Relaxed structures: P63/m Si3N4(11-20) on P212121 BaGeO3(001)

2 cells of Si3N4(11-20) on 3 of BaGeO3(001), with [0001] along [010]; the film is strained by +4.7% and −1.8% in the plane and −1.5% along its normal. The learned potential PET-MAD placed the film on the substrate, for up to three pairs of terminations. DFT then relaxed up to 6 Å on each side of the interface, with the rest of the substrate held and the rest of the film rigid, and the same atoms of each slab alone.

The strained slab of P63/m Si3N4(11-20) alone (80 N and 60 Si atoms), relaxed in r2SCAN+rVV10:
140
Lattice="0 5.7 0 -13.7812 0 0 0 0 32" pbc="T T F"
N -2.791 4.331 6.499
Si -1.895 0.247 6.589
Si -1.894 2.715 6.588
Si -4.405 4.331 7.032
N -2.909 1.481 7.32
N -5.231 0.014 7.398
N -5.231 2.948 7.398
N -0.564 0.046 7.602
N -0.564 2.916 7.602
Si -4.477 1.481 7.799
Si -0.039 1.481 8.481
Si -0.053 4.331 8.469
N -7.796 0.071 8.696
N -12.174 1.48 8.731
N -7.796 2.889 8.696
N -12.186 4.33 8.732
Si -6.18 2.983 8.97
Si -6.179 5.679 8.97
N -5.249 1.481 9.489
N -5.42 4.331 9.739
N -1.063 4.331 9.942
N -1.043 1.481 9.953
Si -8.794 0.055 10.084
Si -8.795 2.901 10.084
N -9.755 1.478 10.241
N -9.754 4.328 10.233
Si -11.506 1.479 10.289
Si -11.507 4.329 10.285
Si -1.496 0.056 10.804
Si -1.497 2.907 10.804
N -3.278 0.052 10.967
N -3.279 2.91 10.967
N -12.028 0.053 11.129
Si -4.235 1.481 11.054
N -12.028 2.904 11.129
Si -4.277 4.331 11.065
N -7.57 0.055 11.396
N -7.57 2.899 11.395
Si -7.098 1.477 12.217
Si -7.084 4.327 12.216
N -0.823 0.056 12.414
N -5.332 1.48 12.387
N -0.823 2.908 12.414
N -5.33 4.33 12.433
Si -12.847 0.054 12.638
Si -12.847 2.904 12.638
N -12.306 1.48 13.45
N -12.306 4.33 13.45
N -7.904 1.474 13.75
N -7.904 4.324 13.75
Si -1.87 0.06 13.808
Si -1.87 2.91 13.808
N -2.874 1.487 13.853
N -2.874 4.337 13.853
Si -4.638 1.483 14.01
Si -4.638 4.333 14.01
Si -8.415 0.049 14.576
Si -8.415 2.899 14.576
N -10.177 0.05 14.737
N -10.177 2.899 14.737
N -5.152 0.058 14.835
Si -11.18 1.474 14.78
N -5.152 2.908 14.835
Si -11.18 4.324 14.78
N -0.741 0.054 15.136
N -0.741 2.904 15.136
Si -0.203 1.479 15.95
Si -0.203 4.329 15.95
N -7.702 0.055 16.166
N -12.24 1.479 16.164
N -7.702 2.905 16.166
N -12.24 4.329 16.164
Si -5.957 0.054 16.382
Si -5.957 2.904 16.382
N -5.415 1.48 17.193
N -5.415 4.33 17.193
N -1.014 1.474 17.493
N -1.014 4.324 17.493
Si -8.761 0.06 17.552
N -9.765 1.487 17.597
Si -8.761 2.91 17.552
N -9.765 4.337 17.597
Si -11.528 1.483 17.753
Si -11.528 4.333 17.753
Si -1.524 0.049 18.32
Si -1.524 2.899 18.32
N -3.287 0.05 18.48
Si -4.289 1.474 18.523
N -3.287 2.899 18.48
Si -4.289 4.324 18.523
N -12.043 0.058 18.578
N -12.043 2.908 18.578
N -7.631 0.054 18.879
N -7.631 2.904 18.879
Si -7.094 1.479 19.693
Si -7.094 4.329 19.693
N -0.812 0.055 19.909
N -5.349 1.479 19.907
N -0.812 2.905 19.909
N -5.349 4.329 19.907
Si -12.845 0.058 20.102
Si -12.845 2.908 20.102
N -12.387 1.483 20.926
N -12.387 4.333 20.926
N -7.878 1.48 21.204
N -7.878 4.33 21.204
Si -1.893 0.054 21.273
N -2.873 1.48 21.345
Si -1.893 2.904 21.273
N -2.873 4.33 21.345
Si -4.661 1.477 21.502
Si -4.661 4.327 21.502
N -10.154 0.053 22.009
Si -8.413 0.055 22.032
N -10.154 2.903 22.009
Si -8.413 2.905 22.032
Si -11.107 1.478 22.203
Si -11.107 4.328 22.203
N -5.094 0.052 22.354
N -5.094 2.902 22.354
N -0.886 0.055 22.801
N -0.886 2.905 22.801
Si -13.649 1.481 23.371
Si -13.649 4.331 23.371
N -7.76 0.061 23.586
N -12.054 1.471 23.591
N -7.76 2.911 23.586
N -12.054 4.321 23.591
Si -6.127 0.056 23.814
Si -6.127 2.906 23.814
Si -1.574 0.059 24.64
Si -1.574 2.909 24.64
N -5.583 1.482 24.675
N -5.583 4.332 24.675
N -0.767 1.484 24.944
N -0.767 4.334 24.944
N -3.189 0.063 25.142
N -3.189 2.913 25.142
Si -4.124 1.487 25.49
Si -4.124 4.337 25.49

The interface (18 Ba, 18 Ge, 80 N, 54 O and 60 Si atoms), relaxed in r2SCAN+rVV10:
230
Lattice="0 5.7 0 -13.7812 0 0 0 0 51.2" pbc="T T F"
O -12.703 5.239 6.592
O -8.109 5.239 6.592
O -3.515 5.239 6.592
Ba -10.478 1.008 6.995
Ba -5.884 1.008 6.995
Ba -1.291 1.008 6.995
O -12.706 2.298 7.523
O -8.113 2.298 7.523
O -3.519 2.298 7.523
Ge -12.997 3.985 7.707
Ge -8.403 3.985 7.707
Ge -3.809 3.985 7.707
O -10.2 4.011 8.046
O -5.606 4.011 8.046
O -1.013 4.011 8.046
O -12.5 4.425 9.407
O -7.906 4.425 9.407
O -3.312 4.425 9.407
Ge -10.722 4.561 9.675
Ge -6.128 4.561 9.675
Ge -1.535 4.561 9.675
O -10.428 0.567 9.759
O -5.834 0.567 9.759
O -1.24 0.567 9.759
Ba -12.784 1.796 10.48
Ba -8.19 1.796 10.48
Ba -3.597 1.796 10.48
O -10.376 3.496 10.979
O -5.782 3.496 10.979
O -1.189 3.496 10.979
O -12.611 0.644 12.853
O -8.018 0.644 12.853
O -3.424 0.644 12.853
Ba -10.227 4.665 13.33
Ba -5.634 4.665 13.33
Ba -1.04 4.665 13.33
O -12.585 3.449 13.984
O -7.992 3.449 13.984
O -3.398 3.449 13.984
Ge -12.293 1.754 14.133
Ge -7.7 1.754 14.133
Ge -3.106 1.754 14.133
O -10.509 1.648 14.45
O -5.915 1.648 14.45
O -1.322 1.648 14.45
O -12.806 1.202 15.775
O -8.212 1.202 15.775
O -3.618 1.202 15.775
Ge -9.997 1.097 16.093
Ge -5.403 1.097 16.093
Ge -0.809 1.097 16.093
O -10.289 5.101 16.241
O -5.695 5.101 16.241
O -1.101 5.101 16.241
Ba -12.524 3.885 16.896
Ba -7.93 3.885 16.896
Ba -3.337 3.885 16.896
O -10.315 2.206 17.372
O -5.721 2.206 17.372
O -1.127 2.206 17.372
O -12.447 5.508 19.229
O -12.591 2.634 19.292
O -3.947 5.323 19.418
O -7.643 4.704 19.612
Ba -6.154 1.199 19.669
Ba -1.028 1.283 19.758
Ba -10.511 1.327 19.903
Ge -12.954 4.11 20.082
O -0.975 4.251 20.136
O -4.361 2.687 20.711
Ge -4.165 4.381 20.828
O -9.977 4.243 21.043
Ge -8.213 4.018 21.088
O -7.955 2.322 21.299
O -12.505 3.85 21.781
O -5.428 5.3 21.831
Ge -1.268 4.322 21.964
O -1.161 2.63 22.202
O -3.016 4.659 22.155
O -0.601 0.131 22.344
Ge -11.013 4.52 22.513
O -11.025 0.54 22.647
O -7.862 4.846 22.739
Ba -3.325 1.552 22.825
Ge -6.233 5.048 23.377
Ba -13.082 1.846 23.703
Ba -8.912 1.682 23.795
O -10.78 3.46 23.825
O -5.8 0.78 24.38
O -5.694 3.712 24.365
N -1.639 0.986 25.026
N -1.618 3.793 24.979
Si -2.14 5.225 25.624
Si -2.166 2.405 25.694
Si -4.95 0.906 25.843
N -3.961 2.34 25.832
Si -4.909 3.788 25.833
N -3.92 5.213 25.901
N -8.218 5.349 26.06
N -8.245 2.46 26.163
Si -7.848 3.92 26.811
Si -7.822 1.035 26.879
N -6.022 3.87 27.148
N -6.018 1.015 27.18
N -1.665 2.435 27.418
N -1.641 5.272 27.382
Si -0.222 2.47 28.225
Si -0.217 5.316 28.212
N -13.044 1.046 28.32
N -13.044 3.892 28.327
N -8.56 1.047 28.549
N -8.563 3.913 28.527
Si -2.79 5.302 28.62
Si -2.79 2.456 28.678
Si -5.511 3.886 28.749
Si -5.494 1.035 28.773
N -3.689 1.027 28.882
N -3.698 3.881 28.87
Si -9.018 2.484 29.324
Si -9.024 5.325 29.34
N -10.835 2.476 29.531
N -10.838 5.326 29.535
Si -11.781 1.051 29.587
N -5.954 2.463 29.619
Si -11.781 3.899 29.587
N -5.957 5.309 29.619
N -1.275 2.472 29.872
N -1.272 5.322 29.859
Si -0.823 1.043 30.81
Si -0.822 3.901 30.811
N -12.892 1.052 30.97
N -8.398 2.481 30.985
N -12.891 3.9 30.971
N -8.397 5.327 30.991
Si -6.649 2.471 31.184
Si -6.649 5.321 31.184
N -6.107 1.047 31.995
N -6.107 3.897 31.995
N -1.706 1.041 32.295
N -1.706 3.891 32.295
N -10.457 1.054 32.399
Si -9.453 2.477 32.354
N -10.457 3.904 32.399
Si -9.453 5.327 32.354
Si -12.221 1.05 32.556
Si -12.221 3.9 32.556
Si -2.216 2.466 33.122
Si -2.216 5.316 33.122
Si -4.981 1.042 33.326
N -3.979 2.467 33.283
Si -4.981 3.892 33.326
N -3.979 5.317 33.283
N -12.735 2.475 33.381
N -12.735 5.325 33.381
N -8.324 2.471 33.681
N -8.324 5.321 33.681
Si -7.786 1.046 34.496
Si -7.786 3.896 34.496
N -6.042 1.046 34.71
N -1.504 2.473 34.712
N -6.042 3.896 34.71
N -1.504 5.323 34.712
Si -13.54 2.471 34.927
Si -13.54 5.321 34.927
N -12.998 1.047 35.739
N -12.998 3.897 35.739
N -8.596 1.041 36.039
N -8.596 3.891 36.039
N -3.567 1.054 36.142
Si -2.562 2.477 36.097
N -3.567 3.904 36.142
Si -2.562 5.327 36.097
Si -5.33 1.05 36.299
Si -5.33 3.9 36.299
Si -9.107 2.466 36.866
Si -9.107 5.316 36.866
N -10.87 2.467 37.026
N -10.87 5.317 37.026
Si -11.872 1.042 37.069
N -5.844 2.475 37.124
Si -11.872 3.892 37.069
N -5.844 5.325 37.124
N -1.433 2.471 37.425
N -1.433 5.321 37.425
Si -0.895 1.046 38.239
Si -0.895 3.896 38.239
N -12.932 1.046 38.453
N -8.395 2.473 38.455
N -12.932 3.896 38.453
N -8.395 5.323 38.455
Si -6.696 2.474 38.624
Si -6.696 5.324 38.624
N -6.254 1.049 39.589
N -6.254 3.899 39.589
N -1.647 1.048 39.772
Si -9.516 2.469 39.829
N -1.647 3.898 39.772
Si -9.516 5.319 39.829
N -10.467 1.045 39.899
N -10.467 3.895 39.899
Si -12.279 1.045 40.093
Si -12.279 3.895 40.093
N -3.896 2.473 40.608
Si -2.099 2.472 40.584
N -3.896 5.323 40.608
Si -2.099 5.322 40.584
Si -4.833 1.048 40.792
Si -4.833 3.898 40.792
N -12.747 2.47 40.899
N -12.747 5.319 40.899
N -8.281 2.471 41.128
N -8.281 5.321 41.128
Si -7.346 1.046 41.285
Si -7.346 3.896 41.285
N -5.902 1.049 42.105
N -5.902 3.899 42.105
N -1.552 2.475 42.178
N -1.552 5.325 42.178
Si -13.459 2.472 42.59
Si -13.459 5.322 42.59
N -13.208 1.047 43.321
Si -2.796 2.473 43.255
N -13.208 3.897 43.321
Si -2.796 5.323 43.255
N -3.582 1.048 43.647
N -3.582 3.898 43.647
Si -5.52 1.047 43.943
Si -5.52 3.897 43.943
N -5.933 2.472 44.555
N -5.933 5.322 44.555

The strained slab of P63/m Si3N4(11-20) alone (80 N and 60 Si atoms), relaxed in r2SCAN+rVV10:
140
Lattice="0 5.7 0 -13.7812 0 0 0 0 33.6" pbc="T T F"
N -1.557 1.296 6.94
N -1.557 4.146 6.94
Si -1.986 2.721 7.541
Si -1.986 5.571 7.541
N -3.895 2.721 7.843
N -3.895 5.571 7.843
Si -4.684 1.296 8.247
N -8.083 2.722 8.166
Si -4.684 4.146 8.247
N -8.083 5.572 8.166
Si -7.822 1.297 8.885
Si -7.822 4.147 8.885
N -5.928 1.297 9.317
N -5.928 4.146 9.317
N -1.578 2.721 9.393
N -1.578 5.571 9.393
Si -0.133 2.72 10.201
Si -0.133 5.57 10.201
N -12.979 1.295 10.381
N -12.979 4.145 10.381
N -8.517 1.298 10.611
N -8.517 4.148 10.611
Si -2.655 2.72 10.695
Si -2.655 5.57 10.695
Si -5.404 1.296 10.909
N -3.595 1.295 10.883
Si -5.404 4.146 10.909
N -3.595 4.145 10.883
Si -8.983 2.723 11.402
Si -8.983 5.573 11.402
N -10.795 2.722 11.62
N -10.795 5.572 11.62
Si -11.739 1.297 11.665
N -5.847 2.721 11.743
Si -11.739 4.147 11.665
N -5.847 5.571 11.743
N -1.228 2.72 11.921
N -1.228 5.57 11.921
Si -0.783 1.294 12.877
Si -0.783 4.144 12.877
N -12.854 1.297 13.049
N -12.854 4.147 13.049
N -8.354 2.724 13.064
N -8.354 5.574 13.064
Si -6.61 2.721 13.267
Si -6.61 5.571 13.267
N -6.069 1.297 14.079
N -6.069 4.147 14.079
N -1.667 1.291 14.379
Si -9.414 2.728 14.438
N -1.667 4.141 14.379
Si -9.414 5.577 14.438
N -10.418 1.304 14.482
N -10.418 4.154 14.482
Si -12.182 1.3 14.639
Si -12.182 4.15 14.639
Si -2.178 2.716 15.206
Si -2.178 5.566 15.206
Si -4.942 1.292 15.409
N -3.94 2.717 15.366
Si -4.942 4.142 15.409
N -3.94 5.567 15.366
N -12.696 2.725 15.464
N -12.696 5.575 15.464
N -8.285 2.721 15.765
N -8.285 5.571 15.765
Si -7.747 1.296 16.579
Si -7.747 4.146 16.579
N -6.003 1.296 16.793
N -1.465 2.723 16.795
N -6.003 4.146 16.793
N -1.465 5.573 16.795
Si -13.501 2.721 17.011
Si -13.501 5.571 17.011
N -12.959 1.297 17.822
N -12.959 4.147 17.822
N -8.558 1.291 18.122
N -8.558 4.141 18.122
N -3.528 1.304 18.226
Si -2.524 2.728 18.181
N -3.528 4.154 18.226
Si -2.524 5.577 18.181
Si -5.291 1.3 18.383
Si -5.291 4.15 18.383
Si -9.068 2.716 18.949
Si -9.068 5.566 18.949
N -10.831 2.717 19.11
N -10.831 5.567 19.11
Si -11.833 1.292 19.153
N -5.806 2.725 19.208
Si -11.833 4.142 19.153
N -5.806 5.575 19.208
N -1.394 2.721 19.508
N -1.394 5.571 19.508
Si -0.857 1.296 20.323
Si -0.857 4.146 20.323
N -12.894 1.296 20.536
N -8.356 2.723 20.538
N -12.894 4.146 20.536
N -8.356 5.573 20.538
Si -6.657 2.724 20.708
Si -6.657 5.574 20.708
N -6.215 1.299 21.672
N -6.215 4.149 21.672
N -1.608 1.298 21.855
Si -9.477 2.719 21.913
N -1.608 4.148 21.855
Si -9.477 5.569 21.913
N -10.429 1.295 21.983
N -10.429 4.145 21.983
Si -12.24 1.295 22.177
Si -12.24 4.145 22.177
N -3.857 2.723 22.692
Si -2.061 2.723 22.668
N -3.857 5.573 22.692
Si -2.061 5.572 22.668
Si -4.794 1.298 22.875
Si -4.794 4.148 22.875
N -12.708 2.72 22.982
N -12.708 5.57 22.982
N -8.242 2.721 23.212
N -8.242 5.571 23.212
Si -7.308 1.296 23.369
Si -7.308 4.146 23.369
N -5.863 1.299 24.188
N -5.863 4.149 24.188
N -1.513 2.725 24.261
N -1.513 5.575 24.261
Si -13.42 2.722 24.673
Si -13.42 5.572 24.673
Si -2.757 2.723 25.338
Si -2.757 5.574 25.338
N -13.169 1.297 25.404
N -13.169 4.147 25.404
N -3.543 1.298 25.731
N -3.543 4.148 25.731
Si -5.482 1.297 26.027
Si -5.482 4.147 26.027
N -5.895 2.722 26.639
N -5.895 5.572 26.639
